Relaxed structures: Fm-3m NaBr(100) on P-3m1 BaMg2Sb2(0001)

8 cells of NaBr(100) on 7 of BaMg2Sb2(0001), with [01-1] along [1-100]; the film is strained by +0.3% and −0.7% in the plane and +0.3% along its normal. The learned potential PET-MAD placed the film on the substrate, for up to three pairs of terminations. DFT then relaxed up to 6 Å on each side of the interface, with the rest of the substrate held and the rest of the film rigid, and the same atoms of each slab alone.

The interface (21 Ba, 56 Br, 42 Mg, 56 Na and 42 Sb atoms), relaxed in r2SCAN+rVV10:
217
Lattice="0 8.2721 0 -16.7156 -4.136 0 0 0 56" pbc="T T F"
Mg -14.332 -2.755 6.715
Mg -11.944 1.381 6.715
Mg -7.168 1.381 6.715
Mg -2.392 1.381 6.715
Mg -9.556 5.517 6.715
Mg -4.78 5.517 6.715
Mg -0.004 5.517 6.715
Sb -11.942 -1.378 7.248
Sb -7.166 -1.378 7.248
Sb -14.33 2.758 7.248
Sb -9.554 2.758 7.248
Sb -4.778 2.758 7.248
Sb -0.002 2.758 7.248
Sb -2.39 6.894 7.248
Ba -14.326 0.003 9.553
Ba -9.55 0.003 9.553
Ba -4.775 0.003 9.553
Ba 0.001 0.003 9.553
Ba -11.938 4.139 9.553
Ba -7.162 4.139 9.553
Ba -2.387 4.139 9.553
Sb -14.328 -2.757 11.735
Sb -11.94 1.379 11.735
Sb -7.164 1.379 11.735
Sb -2.388 1.379 11.735
Sb -9.552 5.515 11.735
Sb -4.776 5.515 11.735
Sb 0 5.515 11.735
Mg -11.94 -1.379 12.613
Mg -7.164 -1.379 12.613
Mg -14.328 2.757 12.613
Mg -9.552 2.757 12.613
Mg -4.776 2.757 12.613
Mg 0 2.757 12.613
Mg -2.388 6.893 12.613
Mg -14.328 -2.757 14.631
Mg -11.94 1.379 14.631
Mg -7.164 1.379 14.631
Mg -2.388 1.379 14.631
Mg -9.552 5.515 14.631
Mg -4.776 5.515 14.631
Mg 0 5.515 14.631
Sb -11.94 -1.379 15.508
Sb -7.164 -1.379 15.508
Sb -14.328 2.757 15.508
Sb -9.552 2.757 15.508
Sb -4.776 2.757 15.508
Sb 0 2.757 15.508
Sb -2.388 6.893 15.508
Ba -14.328 0 17.696
Ba -9.552 0 17.696
Ba -4.776 0 17.696
Ba 0 0 17.696
Ba -11.94 4.136 17.696
Ba -7.164 4.136 17.696
Ba -2.388 4.136 17.696
Sb -14.328 -2.757 19.884
Sb -11.94 1.379 19.884
Sb -7.164 1.379 19.884
Sb -2.388 1.379 19.884
Sb -9.552 5.515 19.884
Sb -4.776 5.515 19.884
Sb 0 5.515 19.884
Mg -11.94 -1.379 20.762
Mg -7.164 -1.379 20.762
Mg -14.328 2.757 20.762
Mg -9.552 2.757 20.762
Mg -4.776 2.757 20.762
Mg 0 2.757 20.762
Mg -2.388 6.893 20.762
Mg -14.328 -2.757 22.78
Mg -11.94 1.379 22.78
Mg -7.164 1.379 22.78
Mg -2.388 1.379 22.78
Mg -9.552 5.515 22.78
Mg -4.776 5.515 22.78
Mg 0 5.515 22.78
Sb -11.94 -1.379 23.657
Sb -7.164 -1.379 23.657
Sb -14.328 2.757 23.657
Sb -9.552 2.757 23.657
Sb -4.776 2.757 23.657
Sb 0 2.757 23.657
Sb -2.388 6.893 23.657
Ba -9.535 -0.003 25.835
Ba -4.781 -0.001 25.834
Ba -16.71 4.135 25.835
Ba -11.956 4.133 25.834
Ba -14.314 0.004 25.859
Ba -7.179 4.139 25.857
Ba -2.389 4.134 25.865
Sb -14.404 -2.759 28.083
Sb -16.648 1.395 28.123
Sb -11.816 1.377 28.072
Sb -7.082 1.377 28.081
Sb -2.384 1.374 28.09
Sb -9.676 5.512 28.07
Sb -4.855 5.529 28.119
Mg -2.397 6.903 28.629
Mg -12.076 -1.342 28.776
Mg -7.335 -1.339 28.766
Mg -14.162 2.796 28.761
Mg -9.41 2.794 28.774
Mg -4.721 2.787 28.801
Mg -0.046 2.788 28.803
Na -14.921 -3.152 31.44
Na -10.832 0.982 31.398
Na -6.522 0.983 31.434
Na -2.357 0.97 31.448
Na -10.621 5.115 31.393
Br -12.719 -1.141 31.492
Br -8.429 -1.119 31.48
Na -15.057 0.964 31.522
Br -13.01 3.025 31.488
Br -8.731 2.994 31.487
Br -4.447 3.003 31.539
Br -0.278 3.005 31.543
Na -6.368 5.105 31.505
Na -2.352 5.114 31.612
Br -4.367 -1.043 31.68
Br -0.339 7.231 31.692
Br -10.727 0.955 34.414
Br -10.71 5.093 34.414
Br -14.881 -3.15 34.47
Na -12.79 -1.116 34.501
Na -8.604 -1.107 34.465
Na -4.439 -1.085 34.526
Br -14.898 0.935 34.467
Br -6.558 0.983 34.464
Br -2.362 1.001 34.505
Na -12.834 3.031 34.465
Na -8.648 3.022 34.496
Na -4.457 3.011 34.542
Na -0.268 3.012 34.545
Br -6.539 5.073 34.46
Br -2.361 5.066 34.51
Na -0.282 7.188 34.532
Na -14.898 -3.177 37.439
Br -12.809 -1.109 37.439
Br -8.63 -1.109 37.439
Na -14.898 0.959 37.439
Na -10.719 0.959 37.439
Na -6.54 0.959 37.439
Na -2.361 0.959 37.439
Br -12.809 3.027 37.439
Br -8.63 3.027 37.439
Br -4.451 3.027 37.439
Br -0.272 3.027 37.439
Na -10.719 5.095 37.439
Na -6.54 5.095 37.439
Na -2.361 5.095 37.439
Br -4.451 7.163 37.439
Br -0.272 7.163 37.439
Br -14.898 -3.177 40.392
Na -12.809 -1.109 40.392
Na -8.63 -1.109 40.392
Br -14.898 0.959 40.392
Br -10.719 0.959 40.392
Br -6.54 0.959 40.392
Br -2.361 0.959 40.392
Na -12.809 3.027 40.392
Na -8.63 3.027 40.392
Na -4.451 3.027 40.392
Na -0.272 3.027 40.392
Br -10.719 5.095 40.392
Br -6.54 5.095 40.392
Br -2.361 5.095 40.392
Na -4.451 7.163 40.392
Na -0.272 7.163 40.392
Na -14.898 -3.177 43.346
Br -12.809 -1.109 43.346
Br -8.63 -1.109 43.346
Na -14.898 0.959 43.346
Na -10.719 0.959 43.346
Na -6.54 0.959 43.346
Na -2.361 0.959 43.346
Br -12.809 3.027 43.346
Br -8.63 3.027 43.346
Br -4.451 3.027 43.346
Br -0.272 3.027 43.346
Na -10.719 5.095 43.346
Na -6.54 5.095 43.346
Na -2.361 5.095 43.346
Br -4.451 7.163 43.346
Br -0.272 7.163 43.346
Br -14.898 -3.181 46.283
Na -12.8 -1.107 46.32
Na -8.621 -1.107 46.32
Br -14.898 0.956 46.283
Br -10.719 0.956 46.283
Br -6.54 0.956 46.283
Br -2.361 0.956 46.283
Na -12.8 3.029 46.32
Na -8.621 3.029 46.32
Na -4.442 3.029 46.32
Na -0.264 3.029 46.32
Br -10.719 5.092 46.283
Br -6.54 5.092 46.283
Br -2.361 5.092 46.283
Na -4.442 7.165 46.32
Na -0.264 7.165 46.32
Na -14.895 -3.181 49.184
Na -14.895 0.955 49.184
Na -10.716 0.955 49.184
Na -6.537 0.955 49.184
Na -2.358 0.955 49.184
Na -10.716 5.091 49.184
Na -6.537 5.091 49.184
Na -2.358 5.091 49.184
Br -12.807 -1.115 49.315
Br -8.628 -1.115 49.315
Br -12.807 3.021 49.315
Br -8.628 3.021 49.315
Br -4.449 3.021 49.315
Br -0.27 3.021 49.315
Br -4.449 7.157 49.315
Br -0.27 7.157 49.315

The strained slab of Fm-3m NaBr(100) alone (56 Br and 56 Na atoms), relaxed in r2SCAN+rVV10:
112
Lattice="0 8.2721 0 -16.7156 -4.136 0 0 0 32" pbc="T T F"
Br -12.805 -1.122 7.084
Br -8.627 -1.123 7.083
Br -12.807 3.012 7.083
Br -8.628 3.014 7.082
Br -4.448 3.014 7.084
Br -0.269 3.013 7.082
Br -4.447 7.151 7.081
Br -0.269 7.15 7.082
Na -14.891 -3.189 7.213
Na -14.896 0.945 7.213
Na -10.714 0.945 7.214
Na -6.539 0.946 7.213
Na -2.358 0.949 7.214
Na -10.717 5.082 7.215
Na -6.535 5.082 7.213
Na -2.359 5.083 7.214
Br -14.898 -3.188 10.108
Na -12.808 -1.119 10.068
Na -8.629 -1.121 10.066
Br -14.901 0.948 10.109
Br -10.721 0.948 10.109
Br -6.542 0.947 10.106
Br -2.361 0.947 10.109
Na -12.809 3.016 10.065
Na -8.63 3.016 10.064
Na -4.451 3.014 10.066
Na -0.274 3.015 10.066
Br -10.721 5.084 10.107
Br -6.54 5.083 10.108
Br -2.364 5.083 10.106
Na -4.452 7.152 10.064
Na -0.273 7.152 10.064
Na -14.899 -3.185 13.043
Br -12.81 -1.117 13.043
Br -8.631 -1.117 13.043
Na -14.899 0.951 13.043
Na -10.72 0.951 13.043
Na -6.541 0.951 13.043
Na -2.362 0.951 13.043
Br -12.81 3.019 13.043
Br -8.631 3.019 13.043
Br -4.452 3.019 13.043
Br -0.273 3.019 13.043
Na -10.72 5.087 13.043
Na -6.541 5.087 13.043
Na -2.362 5.087 13.043
Br -4.452 7.155 13.043
Br -0.273 7.155 13.043
Br -14.899 -3.185 15.996
Na -12.81 -1.117 15.996
Na -8.631 -1.117 15.996
Br -14.899 0.951 15.996
Br -10.72 0.951 15.996
Br -6.541 0.951 15.996
Br -2.362 0.951 15.996
Na -12.81 3.019 15.996
Na -8.631 3.019 15.996
Na -4.452 3.019 15.996
Na -0.273 3.019 15.996
Br -10.72 5.087 15.996
Br -6.541 5.087 15.996
Br -2.362 5.087 15.996
Na -4.452 7.155 15.996
Na -0.273 7.155 15.996
Na -14.899 -3.185 18.95
Br -12.81 -1.117 18.95
Br -8.631 -1.117 18.95
Na -14.899 0.951 18.95
Na -10.72 0.951 18.95
Na -6.541 0.951 18.95
Na -2.362 0.951 18.95
Br -12.81 3.019 18.95
Br -8.631 3.019 18.95
Br -4.452 3.019 18.95
Br -0.273 3.019 18.95
Na -10.72 5.087 18.95
Na -6.541 5.087 18.95
Na -2.362 5.087 18.95
Br -4.452 7.155 18.95
Br -0.273 7.155 18.95
Br -14.899 -3.188 21.887
Na -12.801 -1.115 21.924
Na -8.622 -1.115 21.924
Br -14.899 0.948 21.887
Br -10.72 0.948 21.887
Br -6.541 0.948 21.887
Br -2.362 0.948 21.887
Na -12.801 3.021 21.924
Na -8.622 3.021 21.924
Na -4.443 3.021 21.924
Na -0.265 3.021 21.924
Br -10.72 5.084 21.887
Br -6.541 5.084 21.887
Br -2.362 5.084 21.887
Na -4.443 7.157 21.924
Na -0.265 7.157 21.924
Na -14.896 -3.189 24.788
Na -14.896 0.948 24.788
Na -10.717 0.947 24.788
Na -6.538 0.947 24.788
Na -2.36 0.947 24.788
Na -10.717 5.083 24.788
Na -6.538 5.083 24.788
Na -2.36 5.083 24.788
Br -12.808 -1.123 24.919
Br -8.629 -1.123 24.919
Br -12.808 3.013 24.919
Br -8.629 3.013 24.919
Br -4.45 3.013 24.919
Br -0.271 3.013 24.919
Br -4.45 7.149 24.919
Br -0.271 7.149 24.919
